Relaxed structures: R-3 ZnTiO3(0001) on R-3m KNdTe2(0001)

3 cells of ZnTiO3(0001) on 4 of KNdTe2(0001), with [1-100] along [1-210]; the film is strained by +4.7% and +4.7% in the plane and −3.3% along its normal. The learned potential PET-MAD placed the film on the substrate, for up to three pairs of terminations. DFT then relaxed up to 6 Å on each side of the interface, with the rest of the substrate held and the rest of the film rigid, and the same atoms of each slab alone.

The interface (12 K, 12 Nd, 72 O, 24 Te, 24 Ti and 24 Zn atoms), relaxed in r2SCAN+rVV10:
168
Lattice="-9.1912 0 0 4.5956 -7.9598 0 0 0 56" pbc="T T F"
K -2.321 -3.996 7.165
K -4.619 -0.016 7.165
Te -4.619 -5.323 9.116
Te 0.023 -5.295 9.092
Te -6.917 -1.343 9.116
Te -2.275 -1.315 9.092
Nd -2.317 -6.646 10.929
Nd 2.315 -6.628 10.924
Nd -4.615 -2.666 10.929
Nd 0.017 -2.648 10.924
Te -2.298 -3.98 12.74
Te 2.298 -3.98 12.74
Te -4.596 0 12.74
Te 0 0 12.74
K -4.596 -5.307 15.026
K 0 -5.307 15.026
K -6.893 -1.327 15.026
K -2.298 -1.327 15.026
Te -2.298 -6.633 17.312
Te 2.298 -6.633 17.312
Te -4.596 -2.653 17.312
Te 0 -2.653 17.312
Nd -2.298 -3.98 19.083
Nd 2.298 -3.98 19.083
Nd -4.596 0 19.083
Nd 0 0 19.083
Te -4.596 -5.307 20.855
Te 0 -5.307 20.855
Te -6.893 -1.327 20.855
Te -2.298 -1.327 20.855
K -2.298 -6.633 23.141
K 2.298 -6.633 23.141
K -4.596 -2.653 23.141
K 0 -2.653 23.141
Te -2.298 -3.98 25.427
Te 2.298 -3.98 25.427
Te -4.596 0 25.427
Te 0 0 25.427
Nd -4.596 -5.314 27.197
Nd 0.016 -5.295 27.221
Nd -6.955 -1.345 27.225
Nd -2.25 -1.288 27.212
Te -2.323 -6.675 28.892
Te 2.409 -6.615 28.927
Te -0.041 -2.645 28.966
Te -4.946 -2.676 29.384
K 0.188 -7.678 30.925
K -2.418 -4.106 30.858
Zn -5.516 -2.652 32.136
Zn 3.662 -7.882 32.741
O -5.463 -5.988 33.038
O -7.115 -3.501 32.982
O -3.89 -3.52 33.02
O -8.496 -0.892 33.03
O -5.533 -0.768 32.996
O -2.601 -0.847 33.023
O -2.536 -6.165 33.069
O 0.772 -6.232 33.06
O -0.956 -3.317 33.052
Zn -0.844 -5.232 33.245
Ti 2.203 -5.135 33.764
Ti -2.539 -2.579 33.84
Ti -6.998 -0.001 33.761
Ti 0.562 -2.53 34.237
Ti 0.687 -7.86 34.337
Ti -3.978 -5.299 34.273
O 0.723 -4.31 35.046
O -0.936 -7.149 35.091
O -3.839 -6.955 35.14
O -5.59 -4.52 35.124
O -2.568 -4.244 35.123
O -0.942 -1.831 35.131
O -7.173 -1.555 35.119
O 2.05 -6.919 35.172
O -3.805 -1.667 35.154
Zn -5.535 -2.588 35.809
Zn 3.698 -7.899 35.91
Zn -0.93 -5.23 35.977
Zn -2.46 -7.919 36.713
Zn 2.162 -5.248 36.715
Zn -2.476 -2.588 36.753
O -5.413 -6.274 37.47
O 0.432 -6.16 37.468
O -2.391 -5.973 37.469
O -0.818 -3.621 37.47
O -4.163 -3.506 37.468
O -6.987 -3.32 37.469
O -5.413 -0.967 37.47
O 0.432 -0.853 37.468
O -2.391 -0.667 37.469
Ti 0.608 -7.904 38.246
Ti -3.988 -5.251 38.246
Ti 0.608 -2.598 38.246
Ti 3.671 -7.903 38.807
Ti -0.924 -5.25 38.807
Ti -5.52 -2.597 38.807
O 2.072 -7.184 39.585
O -0.753 -6.996 39.583
O -4.096 -6.881 39.584
O -2.524 -4.531 39.585
O -5.349 -4.343 39.583
O 0.5 -4.228 39.584
O -7.119 -1.878 39.585
O -0.753 -1.69 39.583
O -4.096 -1.575 39.584
Zn -2.458 -7.906 40.321
Zn 2.138 -5.253 40.321
Zn -2.458 -2.599 40.321
Zn 0.607 -7.905 41.184
Zn -3.989 -5.252 41.184
Zn 0.607 -2.599 41.184
O -2.349 -6.274 41.924
O 3.496 -6.16 41.923
O 0.672 -5.973 41.923
O -6.945 -3.621 41.924
O -1.1 -3.506 41.923
O -3.923 -3.32 41.923
O -2.349 -0.967 41.924
O -5.695 -0.853 41.923
O -8.519 -0.667 41.923
Ti 3.671 -7.904 42.701
Ti -0.924 -5.251 42.701
Ti -5.52 -2.598 42.701
Ti -2.456 -7.903 43.261
Ti 2.139 -5.25 43.261
Ti -2.456 -2.597 43.261
O -4.056 -7.184 44.04
O 2.311 -6.996 44.038
O -1.032 -6.881 44.039
O 0.54 -4.531 44.04
O -2.285 -4.343 44.038
O -5.628 -4.228 44.039
O -4.056 -1.878 44.04
O -6.881 -1.69 44.038
O -1.032 -1.575 44.039
Zn 0.606 -7.907 44.784
Zn -3.99 -5.254 44.784
Zn 0.606 -2.6 44.784
Zn 3.671 -7.902 45.604
Zn -0.924 -5.248 45.604
Zn -5.52 -2.595 45.604
O -2.598 -6.171 46.386
O 0.716 -6.233 46.388
O -5.479 -5.984 46.385
O -3.88 -3.579 46.388
O 1.997 -3.518 46.386
O -0.883 -3.331 46.385
O -8.476 -0.926 46.388
O -2.598 -0.865 46.386
O -5.479 -0.678 46.385
Ti -2.457 -7.9 47.219
Ti 2.139 -5.247 47.219
Ti -2.457 -2.594 47.219
Ti 0.607 -7.899 47.723
Ti -3.989 -5.246 47.723
Ti 0.607 -2.592 47.723
O -0.941 -7.149 48.474
O -3.861 -6.963 48.473
O 2.034 -6.931 48.471
O -5.537 -4.496 48.474
O -2.561 -4.278 48.471
O 0.734 -4.31 48.473
O -0.941 -1.843 48.474
O -3.861 -1.656 48.473
O -7.157 -1.624 48.471
Zn 3.672 -7.9 48.629
Zn -0.923 -5.247 48.629
Zn -5.519 -2.593 48.629

The strained slab of R-3 ZnTiO3(0001) alone (72 O, 24 Ti and 24 Zn atoms), relaxed in r2SCAN+rVV10:
120
Lattice="-9.1912 0 0 4.5956 -7.9598 0 0 0 28.8" pbc="T T F"
Zn 3.626 -7.897 6.546
Zn -0.97 -5.243 6.547
Zn -5.566 -2.59 6.547
O -2.625 -6.178 6.688
O 0.668 -6.208 6.688
O -5.548 -5.996 6.688
O -3.928 -3.555 6.689
O 1.971 -3.525 6.689
O -0.953 -3.342 6.688
O -8.523 -0.901 6.687
O -2.625 -0.872 6.688
O -5.549 -0.689 6.689
Ti -2.503 -7.896 7.431
Ti 2.095 -5.244 7.431
Ti -2.501 -2.589 7.431
Ti 0.561 -7.896 7.931
Ti -4.033 -5.242 7.931
Ti 0.562 -2.591 7.931
O -1.01 -7.157 8.767
O -3.887 -6.973 8.767
O 1.987 -6.903 8.767
O -5.606 -4.504 8.766
O -2.609 -4.251 8.767
O 0.708 -4.32 8.768
O -1.01 -1.851 8.766
O -3.887 -1.666 8.767
O -7.205 -1.597 8.767
Zn 3.625 -7.895 9.559
Zn -0.971 -5.242 9.56
Zn -5.566 -2.589 9.56
Zn -2.504 -7.894 10.364
Zn 2.092 -5.24 10.364
Zn -2.504 -2.587 10.364
O -5.461 -6.263 11.116
O 0.384 -6.148 11.115
O -2.439 -5.962 11.116
O -0.865 -3.61 11.116
O -4.211 -3.495 11.115
O -7.035 -3.309 11.116
O -5.461 -0.956 11.116
O 0.384 -0.842 11.115
O -2.439 -0.656 11.116
Ti 0.56 -7.893 11.893
Ti -4.036 -5.24 11.893
Ti 0.56 -2.586 11.893
Ti 3.623 -7.892 12.453
Ti -0.972 -5.239 12.453
Ti -5.568 -2.586 12.453
O 2.024 -7.173 13.232
O -0.801 -6.985 13.23
O -4.144 -6.87 13.231
O -2.572 -4.52 13.232
O -5.397 -4.332 13.23
O 0.452 -4.217 13.231
O -7.167 -1.867 13.232
O -0.801 -1.679 13.23
O -4.144 -1.564 13.231
Zn -2.506 -7.895 13.967
Zn 2.09 -5.241 13.967
Zn -2.506 -2.588 13.967
Zn 0.559 -7.894 14.831
Zn -4.037 -5.241 14.831
Zn 0.559 -2.588 14.831
O -2.397 -6.263 15.571
O 3.448 -6.148 15.57
O 0.624 -5.962 15.57
O -6.993 -3.61 15.571
O -1.148 -3.495 15.57
O -3.971 -3.309 15.57
O -2.397 -0.956 15.571
O -5.743 -0.842 15.57
O -8.567 -0.656 15.57
Ti 3.623 -7.893 16.347
Ti -0.972 -5.24 16.347
Ti -5.568 -2.586 16.347
Ti -2.504 -7.892 16.908
Ti 2.091 -5.239 16.908
Ti -2.504 -2.586 16.908
O -4.104 -7.173 17.687
O 2.263 -6.985 17.684
O -1.08 -6.87 17.685
O 0.492 -4.52 17.687
O -2.333 -4.332 17.684
O -5.676 -4.217 17.685
O -4.103 -1.867 17.687
O -6.929 -1.679 17.684
O -1.08 -1.564 17.685
Zn 0.558 -7.896 18.43
Zn -4.038 -5.242 18.43
Zn 0.558 -2.589 18.43
Zn 3.623 -7.891 19.25
Zn -0.972 -5.237 19.25
Zn -5.568 -2.584 19.25
O -2.646 -6.16 20.033
O 0.668 -6.221 20.035
O -5.527 -5.973 20.032
O -3.928 -3.568 20.035
O 1.949 -3.507 20.033
O -0.931 -3.32 20.032
O -8.524 -0.915 20.035
O -2.646 -0.854 20.033
O -5.527 -0.667 20.032
Ti -2.505 -7.889 20.865
Ti 2.091 -5.236 20.865
Ti -2.505 -2.583 20.865
Ti 0.559 -7.888 21.37
Ti -4.037 -5.235 21.37
Ti 0.559 -2.581 21.37
O -0.989 -7.138 22.12
O -3.909 -6.952 22.12
O 1.986 -6.92 22.118
O -5.585 -4.485 22.12
O -2.609 -4.267 22.118
O 0.686 -4.299 22.12
O -0.989 -1.832 22.12
O -7.205 -1.613 22.118
O -3.909 -1.645 22.12
Zn 3.624 -7.889 22.276
Zn -0.971 -5.236 22.276
Zn -5.567 -2.582 22.276
